Relaxed crystal structures

TiMnGe2 (Pbam), relaxed in r2SCAN:
{"group": "Pbam", "cell": {"a": 9.069, "b": 9.955, "c": 7.872}, "sites": [["Ti", "4g", 0.1652, 0.1822, 0], ["Ti", "8i", 0.1686, 0.455, 0.2416], ["Mn", "4e", 0, 0, 0.2469], ["Mn", "8i", 0.0855, 0.7529, 0.2506], ["Ge", "4g", 0.0409, 0.619, 0], ["Ge", "4g", 0.1375, 0.9024, 0], ["Ge", "4h", 0.0343, 0.6173, 0.5], ["Ge", "4h", 0.1407, 0.9116, 0.5], ["Ge", "8i", 0.1679, 0.1835, 0.3372]]}

TiMnSi2 (Pbam), relaxed in r2SCAN:
{"group": "Pbam", "cell": {"a": 8.632, "b": 9.464, "c": 7.739}, "sites": [["Ti", "4g", 0.1684, 0.1802, 0], ["Ti", "8i", 0.1712, 0.4537, 0.2407], ["Mn", "4e", 0, 0, 0.2433], ["Mn", "8i", 0.0847, 0.7481, 0.2469], ["Si", "4g", 0.0384, 0.6199, 0], ["Si", "4g", 0.1291, 0.8971, 0], ["Si", "4h", 0.0408, 0.6232, 0.5], ["Si", "4h", 0.1223, 0.902, 0.5], ["Si", "8i", 0.1678, 0.1823, 0.3475]]}

Ti2MnCo (Fm-3m), relaxed in r2SCAN:
{"group": "Fm-3m", "cell": {"a": 5.908}, "sites": [["Ti", "8c", 0.25, 0.25, 0.25], ["Mn", "4a", 0, 0, 0], ["Co", "4b", 0.5, 0.5, 0.5]]}

Ti2MnIr (Fm-3m), relaxed in r2SCAN:
{"group": "Fm-3m", "cell": {"a": 6.063}, "sites": [["Ti", "8c", 0.25, 0.25, 0.25], ["Mn", "4a", 0, 0, 0], ["Ir", "4b", 0.5, 0.5, 0.5]]}

V2ReMn (Fm-3m), relaxed in r2SCAN:
{"group": "Fm-3m", "cell": {"a": 5.997}, "sites": [["V", "8c", 0.25, 0.25, 0.25], ["Mn", "4a", 0, 0, 0], ["Re", "4b", 0.5, 0.5, 0.5]]}

YMnB2 (Pnma), relaxed in r2SCAN:
{"group": "Pnma", "cell": {"a": 5.899, "b": 5.259, "c": 6.426}, "sites": [["Y", "4c", 0.014, 0.25, 0.6645], ["Mn", "4c", 0.1845, 0.25, 0.1884], ["B", "8d", 0.3737, 0.0838, 0.4643]]}

YMnB2 (Pnma), no spin, relaxed in r2SCAN:
{"group": "Pnma", "cell": {"a": 5.798, "b": 5.177, "c": 6.146}, "sites": [["Y", "4c", 0.0045, 0.25, 0.6531], ["Mn", "4c", 0.1767, 0.25, 0.1845], ["B", "8d", 0.373, 0.0774, 0.4533]]}

YMnB2 (Pnma), relaxed in PBEsol:
{"group": "Pnma", "cell": {"a": 5.75, "b": 5.147, "c": 6.096}, "sites": [["Y", "4c", 0.0035, 0.25, 0.6536], ["Mn", "4c", 0.1762, 0.25, 0.183], ["B", "8d", 0.3714, 0.0766, 0.454]]}

Ta2ReMn (Fm-3m), relaxed in r2SCAN:
{"group": "Fm-3m", "cell": {"a": 6.254}, "sites": [["Ta", "8c", 0.25, 0.25, 0.25], ["Mn", "4a", 0, 0, 0], ["Re", "4b", 0.5, 0.5, 0.5]]}

Ti2MnIr (P4/mmm), relaxed in r2SCAN:
{"group": "P4/mmm", "cell": {"a": 3.015, "c": 6.091}, "sites": [["Ti", "2g", 0, 0, 0.2338], ["Mn", "1c", 0.5, 0.5, 0], ["Ir", "1d", 0.5, 0.5, 0.5]]}

Ti2MnIr (Pm), relaxed in r2SCAN:
{"group": "Pm", "cell": {"a": 2.89, "b": 4.413, "c": 4.816, "beta": 97.06}, "sites": [["Ti", "1a", 0, 0, 0], ["Ti", "1b", 0.1693, 0.5, 0.6218], ["Mn", "1a", 0.6161, 0, 0.4761], ["Ir", "1b", 0.5641, 0.5, 0.1414]]}

Ti2MnIr (P4/mmm), relaxed in r2SCAN:
{"group": "P4/mmm", "cell": {"a": 4.291, "c": 3.031}, "sites": [["Mn", "1a", 0, 0, 0], ["Ir", "1c", 0.5, 0.5, 0], ["Ti", "2e", 0, 0.5, 0.5]]}
